Relaxed surfaces of Tl10Sr12O17 (C2/m)

Miller indices refer to the conventional cell with roughly a = 25.1 Å, b = 3.6 Å, c = 19.4 Å, beta = 114.6°. A slab's termination, or an adsorbate's site, needn't be the most stable one. Unless it was free, the lattice is the bulk crystal's, which may come from another functional.

A (20-1) slab (17 O, 12 Sr and 10 Tl atoms), relaxed in r2SCAN:
39
Lattice="3.5996 0 0 1.7998 18.1419 0 0 0 26.1945" pbc="T T F"
Tl 3.6 12.08 7.676
Tl 1.8 8.846 8.168
Tl 3.6 5.695 8.696
O 1.8 13.129 9.112
Tl 1.8 2.57 9.215
O 3.6 10.009 9.54
Tl 1.8 17.59 9.794
O 1.8 6.9 10.051
Sr 3.6 14.399 10.217
O 3.6 3.775 10.574
Sr 1.8 11.289 10.738
O 1.8 0.656 11.096
Sr 3.6 8.181 11.264
O 1.8 15.716 11.538
Sr 1.8 5.072 11.792
O 3.6 12.641 12.038
Sr 3.6 1.963 12.326
O 1.8 9.476 12.594
Sr 3.6 16.981 12.841
O 3.6 6.355 13.097
Sr 1.8 13.87 13.353
O 1.8 3.233 13.601
Sr 3.6 10.746 13.869
O 3.6 0.069 14.156
Sr 1.8 7.637 14.403
O 3.6 15.135 14.656
Sr 3.6 4.528 14.93
O 1.8 12.053 15.099
Sr 1.8 1.42 15.457
O 3.6 8.935 15.62
Sr 1.8 16.452 15.977
O 1.8 5.809 16.143
Tl 3.6 13.261 16.4
O 3.6 2.7 16.655
Tl 1.8 10.139 16.98
O 3.6 17.722 17.083
Tl 3.6 7.014 17.498
Tl 1.8 3.863 18.027
Tl 3.6 0.629 18.519
